Relaxed structures: IrBi2O6

The amount of Sn in IrBi2O6 was varied, by putting it in place of one Bi atom (site 2 of 2) in cells of 36 and 18 atoms. In each cell the atoms and the lattice relaxed.

IrBi2O6 (Pc), relaxed in PBEsol:
{"group": "Pc", "cell": {"a": 8.729, "b": 5.203, "c": 5.205, "beta": 106.03}, "sites": [["Bi", "2a", 0.6762, 0.2621, 0.3419], ["Bi", "2a", 0.9975, 0.2391, 0.9903], ["Ir", "2a", 0.3415, 0.2496, 0.7342], ["O", "2a", 0.1176, 0.1812, 0.6155], ["O", "2a", 0.3034, 0.4318, 0.0368], ["O", "2a", 0.3883, 0.0584, 0.4499], ["O", "2a", 0.5675, 0.3173, 0.8552], ["O", "2a", 0.8375, 0.4929, 0.679], ["O", "2a", 0.8414, 0.0072, 0.1824]]}

IrBi2O6 (Pc), relaxed in r2SCAN+D3(BJ)-ATM:
{"group": "Pc", "cell": {"a": 8.729, "b": 5.207, "c": 5.209, "beta": 106.25}, "sites": [["Bi", "2a", 0.6772, 0.2636, 0.3411], ["Bi", "2a", 0.9973, 0.238, 0.992], ["Ir", "2a", 0.3414, 0.2497, 0.7324], ["O", "2a", 0.1169, 0.184, 0.6136], ["O", "2a", 0.3057, 0.4312, 0.0375], ["O", "2a", 0.385, 0.0586, 0.4473], ["O", "2a", 0.5679, 0.3157, 0.8545], ["O", "2a", 0.8371, 0.4912, 0.6811], ["O", "2a", 0.8425, 0.0089, 0.1856]]}

IrBi2O6 (Pc), relaxed in HSE06:
{"group": "Pc", "cell": {"a": 8.799, "b": 5.192, "c": 5.251, "beta": 105.44}, "sites": [["Bi", "2a", 0.6753, 0.2686, 0.3189], ["Bi", "2a", 0.9938, 0.2344, 0.9676], ["Ir", "2a", 0.3417, 0.2475, 0.747], ["O", "2a", 0.1241, 0.1602, 0.6348], ["O", "2a", 0.297, 0.4501, 0.0235], ["O", "2a", 0.3944, 0.0414, 0.4847], ["O", "2a", 0.5635, 0.3323, 0.8621], ["O", "2a", 0.8325, 0.4801, 0.665], ["O", "2a", 0.8488, 0.0234, 0.1816]]}

IrBi2O6 (Pc), relaxed in HISS:
{"group": "Pc", "cell": {"a": 8.766, "b": 5.195, "c": 5.234, "beta": 105.01}, "sites": [["Bi", "2a", 0.6744, 0.2703, 0.3192], ["Bi", "2a", 0.991, 0.2343, 0.9658], ["Ir", "2a", 0.342, 0.2479, 0.7474], ["O", "2a", 0.1281, 0.1574, 0.6401], ["O", "2a", 0.2989, 0.4557, 0.01], ["O", "2a", 0.3928, 0.04, 0.4893], ["O", "2a", 0.562, 0.3342, 0.8598], ["O", "2a", 0.8292, 0.4775, 0.6661], ["O", "2a", 0.8524, 0.0277, 0.1875]]}

Sn substituting for Bi (site 2 of 2) in IrBi2O6 (Pc), 12.5% Sn, relaxed in r2SCAN (doubtful: the cells may differ in a second way, such as a distortion that only some of them made, so their differences needn't come from the stated change):
36
Lattice="-1.5339 5.2437 5.0227 -1.6761 -5.2238 4.962 8.6947 0.1196 -0.2099" pbc="T T T"
O 7.073 0.191 0.865
Sn 5.679 1.612 1.657
O 2.701 0.03 2.386
Bi -0.801 -1.31 2.677
O 5.86 0.255 3.147
O 0.042 0.786 3.054
O 6.092 -2.441 3.307
O 6.412 2.817 3.272
Ir 1.822 1.285 3.542
Bi 4.519 -1.115 4.119
O 3.505 1.917 4.171
Bi 4.549 4.093 4.154
O 0.879 -2.453 4.436
O 3.305 -4.03 4.714
O 0.814 2.527 4.69
O 1.974 0.016 5.039
Bi -1.686 -3.978 5.141
Bi -1.494 1.45 5.157
O -0.771 -0.78 5.448
O 5.334 0.169 5.725
O 5.469 -2.422 5.776
O 5.428 2.798 5.777
Ir 0.974 -1.339 6.028
O 2.979 3.808 5.982
O -0.854 3.877 5.998
Ir 1.072 3.912 6.053
Bi 3.735 1.624 6.515
O 2.694 -2.018 6.673
O -0.032 -2.655 7.044
O 1.25 2.533 7.44
Bi -2.374 -1.099 7.543
O -1.387 1.365 7.476
O 1.022 -0.169 7.58
O 4.681 0.201 8.293
Ir 0.218 1.308 8.559
O -0.813 0.036 9.614

Sn substituting for Bi (site 2 of 2) in IrBi2O6 (Pc), 12.5% Sn, relaxed in PBEsol (doubtful: the cells may differ in a second way, such as a distortion that only some of them made, so their differences needn't come from the stated change):
36
Lattice="-1.5286 5.2272 5.0058 -1.6627 -5.2127 4.9532 8.6499 0.1133 -0.2075" pbc="T T T"
O 7.026 0.166 0.872
Sn 5.64 1.591 1.662
O 2.729 0.04 2.382
Bi -0.809 -1.339 2.701
O 0.046 0.777 3.031
O 5.839 0.235 3.165
O 6.056 -2.455 3.309
O 6.373 2.812 3.261
Ir 1.813 1.288 3.531
Bi 4.462 -1.149 4.13
Bi 4.528 4.091 4.136
O 3.483 1.926 4.155
O 0.856 -2.453 4.421
O 3.309 -4.013 4.679
O 0.783 2.523 4.665
O 1.981 0.018 5.023
Bi -1.502 1.427 5.125
Bi -1.648 -3.992 5.164
O -0.778 -0.788 5.432
O 5.293 0.153 5.713
O 5.455 -2.432 5.771
O 5.403 2.775 5.767
O 2.963 3.795 5.947
Ir 0.971 -1.336 6.009
O -0.846 3.894 5.989
Ir 1.069 3.905 6.03
Bi 3.706 1.592 6.514
O 2.692 -1.993 6.645
O -0.048 -2.646 7.021
O 1.256 2.535 7.42
Bi -2.332 -1.099 7.525
O -1.383 1.353 7.454
O 1.043 -0.167 7.559
O 4.654 0.197 8.271
Ir 0.22 1.303 8.528
O -0.81 0.031 9.578

Sn substituting for Bi (site 2 of 2) in IrBi2O6 (Pc), 25% Sn, relaxed in r2SCAN:
18
Lattice="0.4794 5.1397 0.0995 -1.9079 -0.0377 4.8468 9.5748 0.7978 -0.4776" pbc="T T T"
O 4.061 4.698 -0.054
O 8.004 1.217 0.168
O 2.778 2.185 0.167
O 7.62 3.891 0.185
O 1.313 4.31 0.531
Sn 6.516 2.48 1.079
Ir 3.027 3.741 1.273
O 4.774 3.131 1.967
Bi -0.465 4.107 2.269
O 3.165 5.298 2.383
O 6.95 1.065 2.524
O 2.055 2.761 2.645
O 7.285 3.614 2.721
O -0.023 0.921 2.987
Bi 5.549 5.103 3.347
Ir 1.817 1.157 3.684
O 3.592 1.382 4.5
Bi -1.525 1.382 4.712

Sn substituting for Bi (site 2 of 2) in IrBi2O6 (Pc), 25% Sn, relaxed in PBEsol:
18
Lattice="0.4785 5.1282 0.0994 -1.8996 -0.0381 4.8369 9.5414 0.7975 -0.4736" pbc="T T T"
O 4.038 4.67 -0.076
O 7.971 1.197 0.174
O 2.763 2.156 0.195
O 7.67 3.846 0.18
O 1.299 4.291 0.521
Sn 6.496 2.479 1.075
Ir 3.015 3.74 1.265
O 4.755 3.139 1.974
Bi -0.443 4.083 2.286
O 3.147 5.293 2.371
O 6.916 1.071 2.531
O 2.03 2.777 2.647
O 7.272 3.624 2.709
O -0.022 0.95 2.961
Bi 5.536 5.092 3.347
Ir 1.804 1.161 3.669
O 3.574 1.372 4.485
Bi -1.538 1.391 4.725

Sn substituting for Bi (site 2 of 2) in IrBi2O6 (Pc), 25% Sn, relaxed in r2SCAN+D3(BJ)-ATM:
18
Lattice="0.4963 5.1205 0.1089 -1.9167 -0.0337 4.8188 9.5707 0.8261 -0.4931" pbc="T T T"
O 4.105 4.652 -0.058
O 8 1.251 0.141
O 2.791 2.153 0.196
O 7.629 3.915 0.167
O 1.335 4.296 0.496
Sn 6.512 2.514 1.053
Ir 3.036 3.731 1.268
O 4.775 3.119 1.98
Bi -0.466 4.085 2.278
O 3.16 5.291 2.361
O 6.957 1.103 2.494
O 2.035 2.772 2.637
O 7.288 3.647 2.691
O -0.025 0.928 2.966
Bi 5.557 5.14 3.309
Ir 1.807 1.159 3.66
O 3.578 1.392 4.474
Bi -1.534 1.382 4.706

Sn substituting for Bi (site 2 of 2) in IrBi2O6 (Pc), 25% Sn, relaxed in HSE06:
18
Lattice="0.4033 5.1649 0.0665 -1.8571 -0.0465 4.8942 9.4713 0.6715 -0.4251" pbc="T T T"
O 2.681 2.394 -0.081
O 3.759 4.926 0.026
O 7.915 1.052 0.28
O 7.506 3.742 0.261
O 1.193 4.294 0.659
Sn 6.45 2.309 1.159
Ir 2.97 3.744 1.26
O 4.74 3.188 1.874
Bi -0.436 4.146 2.241
O 2.17 2.608 2.546
O 3.173 5.188 2.532
O 6.749 0.886 2.61
O 7.145 3.426 2.834
O -0.036 0.91 3.001
Bi 5.435 4.895 3.462
Ir 1.832 1.151 3.725
O 3.613 1.329 4.527
Bi -1.474 1.379 4.697

Sn substituting for Bi (site 2 of 2) in IrBi2O6 (Pc), 25% Sn, relaxed in HISS:
18
Lattice="0.4503 5.1487 0.0778 -1.8627 -0.052 4.8576 9.4776 0.7552 -0.4304" pbc="T T T"
O 2.711 2.338 -0.049
O 3.849 4.885 0.058
O 7.925 1.129 0.237
O 7.477 3.806 0.186
O 1.298 4.299 0.648
Sn 6.461 2.395 1.118
Ir 2.982 3.726 1.286
O 4.757 3.213 1.878
Bi -0.433 4.151 2.22
O 6.849 1.001 2.571
O 2.172 2.645 2.569
O 3.194 5.205 2.559
O 7.2 3.533 2.754
O -0.039 0.844 3.02
Bi 5.47 5.015 3.418
Ir 1.82 1.124 3.732
O 3.606 1.342 4.533
Bi -1.484 1.406 4.631
